Relaxed structures: P-3m1 TiSe2(0001) on Fm-3m SrTe(100)

15 cells of TiSe2(0001) on 7 of SrTe(100), with [1-210] along [01-3]; the film is strained by −0.3% and −4.1% in the plane and +1.9% along its normal. The learned potential PET-MAD placed the film on the substrate, for up to three pairs of terminations. DFT then relaxed up to 6 Å on each side of the interface, with the rest of the substrate held and the rest of the film rigid, and the same atoms of each slab alone.

The interface (60 Se, 42 Sr, 42 Te and 30 Ti atoms), relaxed in r2SCAN+rVV10:
174
Lattice="4.723 9.446 0 -14.169 4.723 0 0 0 43.2" pbc="T T F"
Te -14.165 4.727 7.051
Te -9.442 4.727 7.051
Te -4.719 4.727 7.051
Te 0.004 4.727 7.051
Te -9.442 9.45 7.051
Te -4.719 9.45 7.051
Te 0.004 9.45 7.051
Sr -7.078 2.364 7.177
Sr -2.355 2.364 7.177
Sr -11.801 7.087 7.177
Sr -7.078 7.087 7.177
Sr -2.355 7.087 7.177
Sr 2.368 7.087 7.177
Sr -7.078 11.81 7.177
Te -7.081 2.366 10.435
Te -2.358 2.365 10.435
Sr -14.162 4.728 10.393
Sr -9.439 4.728 10.393
Sr -4.716 4.728 10.393
Sr 0.007 4.727 10.393
Te -11.804 7.089 10.435
Te -7.081 7.089 10.435
Te -2.358 7.089 10.435
Te 2.365 7.089 10.435
Sr -9.439 9.45 10.393
Sr -4.716 9.45 10.393
Sr 0.007 9.45 10.393
Te -7.081 11.812 10.435
Te 0 0 13.743
Sr -7.085 2.362 13.743
Sr -2.362 2.361 13.743
Te -9.446 4.723 13.743
Te -4.723 4.723 13.743
Te 0 4.723 13.743
Sr -11.808 7.085 13.743
Sr -7.085 7.085 13.743
Sr -2.362 7.085 13.743
Sr 2.362 7.085 13.743
Te -9.446 9.446 13.743
Te -4.723 9.446 13.743
Te 0 9.446 13.743
Sr -7.085 11.807 13.743
Sr 0 0 17.082
Te -7.085 2.362 17.082
Te -2.362 2.361 17.082
Sr -9.446 4.723 17.082
Sr -4.723 4.723 17.082
Sr 0 4.723 17.082
Te -11.808 7.085 17.082
Te -7.085 7.085 17.082
Te -2.362 7.085 17.082
Te 2.362 7.085 17.082
Sr -9.446 9.446 17.082
Sr -4.723 9.446 17.082
Sr 0 9.446 17.082
Te -7.085 11.807 17.082
Te 0.001 0 20.435
Sr -7.084 2.362 20.409
Sr -2.367 2.36 20.409
Te -9.444 4.731 20.404
Te -4.724 4.724 20.44
Te 0.002 4.726 20.414
Sr -11.813 7.083 20.396
Sr -7.073 7.086 20.404
Sr -2.371 7.087 20.412
Sr 2.359 7.094 20.401
Te -9.449 9.446 20.407
Te -4.725 9.448 20.448
Te -0.006 9.444 20.428
Sr -7.08 11.811 20.408
Te -7.085 2.376 23.693
Te -2.366 2.353 23.684
Sr -9.439 4.716 23.73
Te -11.81 7.095 23.702
Te -7.071 7.087 23.704
Te -2.375 7.086 23.706
Te 2.351 7.075 23.7
Sr -9.437 9.461 23.728
Te -7.077 11.824 23.694
Sr -4.713 4.72 23.84
Sr -0.022 4.723 23.756
Sr 4.716 9.446 23.814
Sr -0.007 9.454 23.794
Sr -4.723 9.459 23.86
Se -0.756 1.644 26.994
Se -9.588 3.859 26.968
Se -6.124 4.17 26.96
Se -2.645 4.481 26.957
Se 0.822 4.791 26.98
Se -11.472 6.693 27.049
Se -8.016 7.013 27.03
Se -4.552 7.336 26.972
Se -1.073 7.643 26.998
Se 2.389 7.953 27.038
Se -9.905 9.829 26.987
Se -6.441 10.133 26.977
Se -2.975 10.449 26.976
Se 0.49 10.772 26.969
Se -8.325 12.996 26.995
Ti -6.031 2.169 28.533
Ti -2.553 2.492 28.535
Ti -7.922 5.022 28.541
Ti -4.454 5.325 28.518
Ti -0.997 5.644 28.535
Ti -8.21 10.994 28.545
Ti -4.76 11.289 28.53
Ti 0.908 2.787 28.574
Ti -11.402 4.702 28.561
Ti 2.478 5.97 28.564
Ti -9.816 7.817 28.588
Ti -6.36 8.143 28.572
Ti -2.888 8.467 28.552
Ti 0.574 8.777 28.57
Ti 4.025 9.094 28.584
Se -7.841 3.003 30.07
Se -4.38 3.325 30.064
Se -0.92 3.646 30.09
Se -13.19 5.524 30.128
Se -9.716 5.822 30.119
Se -6.25 6.145 30.093
Se -2.808 6.467 30.078
Se 0.651 6.776 30.098
Se -11.618 8.69 30.118
Se -8.148 9.005 30.113
Se -4.683 9.309 30.105
Se -1.227 9.636 30.104
Se 2.232 9.96 30.112
Se -10.032 11.813 30.103
Se -6.571 12.131 30.084
Se -0.829 1.604 33.126
Se -9.645 3.808 33.126
Se -6.181 4.123 33.126
Se -2.718 4.438 33.126
Se 0.746 4.753 33.126
Se -11.534 6.642 33.126
Se -8.07 6.957 33.126
Se -4.607 7.272 33.126
Se -1.143 7.587 33.126
Se 2.32 7.902 33.126
Se -9.96 9.791 33.126
Se -6.496 10.106 33.126
Se -3.032 10.421 33.126
Se 0.431 10.735 33.126
Se -8.385 12.94 33.126
Ti -6.095 2.114 34.674
Ti -2.632 2.428 34.674
Ti 0.832 2.743 34.674
Ti -11.448 4.633 34.674
Ti -7.985 4.947 34.674
Ti -4.521 5.262 34.674
Ti -1.058 5.577 34.674
Ti 2.406 5.892 34.674
Ti -9.874 7.781 34.674
Ti -6.41 8.096 34.674
Ti -2.947 8.411 34.674
Ti 0.517 8.726 34.674
Ti 3.98 9.041 34.674
Ti -8.3 10.93 34.674
Ti -4.836 11.245 34.674
Se -7.893 2.961 36.224
Se -4.429 3.276 36.224
Se -0.966 3.591 36.224
Se -13.246 5.48 36.224
Se -9.782 5.795 36.224
Se -6.319 6.11 36.224
Se -2.855 6.425 36.224
Se 0.609 6.74 36.224
Se -11.671 8.629 36.224
Se -8.208 8.944 36.224
Se -4.744 9.259 36.224
Se -1.281 9.573 36.224
Se 2.183 9.888 36.224
Se -10.097 11.777 36.224
Se -6.633 12.092 36.224

The strained slab of P-3m1 TiSe2(0001) alone (60 Se and 30 Ti atoms), relaxed in r2SCAN+rVV10:
90
Lattice="4.723 9.446 0 -14.169 4.723 0 0 0 22.4" pbc="T T F"
Se -0.743 1.64 6.498
Se -9.557 3.843 6.497
Se -6.094 4.16 6.498
Se -2.631 4.474 6.499
Se 0.832 4.788 6.497
Se -11.447 6.677 6.496
Se -7.984 6.993 6.497
Se -4.52 7.307 6.498
Se -1.056 7.621 6.498
Se 2.406 7.938 6.498
Se -9.874 9.827 6.496
Se -6.409 10.141 6.497
Se -2.945 10.455 6.498
Se 0.517 10.772 6.498
Se -8.299 12.976 6.497
Ti -6.006 2.16 8.054
Ti -2.545 2.477 8.054
Ti 0.918 2.793 8.053
Ti -11.364 4.682 8.053
Ti -7.897 4.991 8.053
Ti -4.434 5.312 8.056
Ti -0.972 5.626 8.055
Ti 2.494 5.938 8.053
Ti -9.784 7.827 8.052
Ti -6.324 8.144 8.053
Ti -2.861 8.461 8.055
Ti 0.605 8.771 8.054
Ti 4.066 9.089 8.055
Ti -8.212 10.979 8.053
Ti -4.75 11.294 8.053
Se -7.809 2.999 9.604
Se -4.345 3.312 9.606
Se -0.881 3.628 9.605
Se -13.161 5.517 9.604
Se -9.698 5.833 9.603
Se -6.234 6.147 9.605
Se -2.77 6.462 9.606
Se 0.693 6.777 9.605
Se -11.587 8.667 9.603
Se -8.124 8.98 9.603
Se -4.66 9.296 9.605
Se -1.196 9.611 9.605
Se 2.268 9.925 9.605
Se -10.012 11.814 9.604
Se -6.549 12.129 9.604
Se -0.8 1.631 12.675
Se -9.616 3.835 12.675
Se -6.153 4.15 12.675
Se -2.689 4.465 12.675
Se 0.774 4.78 12.675
Se -11.505 6.669 12.675
Se -8.042 6.984 12.675
Se -4.578 7.298 12.675
Se -1.115 7.613 12.675
Se 2.349 7.928 12.675
Se -9.931 9.817 12.675
Se -6.468 10.132 12.675
Se -3.004 10.447 12.675
Se 0.46 10.762 12.675
Se -8.357 12.966 12.675
Ti -6.067 2.14 14.223
Ti -2.603 2.455 14.223
Ti 0.86 2.77 14.223
Ti -11.42 4.659 14.223
Ti -7.956 4.974 14.223
Ti -4.493 5.289 14.223
Ti -1.029 5.604 14.223
Ti 2.435 5.918 14.223
Ti -9.845 7.808 14.223
Ti -6.382 8.123 14.223
Ti -2.918 8.437 14.223
Ti 0.545 8.752 14.223
Ti 4.009 9.067 14.223
Ti -8.271 10.956 14.223
Ti -4.807 11.271 14.223
Se -7.864 2.988 15.773
Se -4.401 3.303 15.773
Se -0.937 3.618 15.773
Se -13.217 5.507 15.773
Se -9.753 5.822 15.773
Se -6.29 6.136 15.773
Se -2.826 6.451 15.773
Se 0.637 6.766 15.773
Se -11.643 8.655 15.773
Se -8.179 8.97 15.773
Se -4.716 9.285 15.773
Se -1.252 9.6 15.773
Se 2.212 9.915 15.773
Se -10.068 11.804 15.773
Se -6.605 12.119 15.773
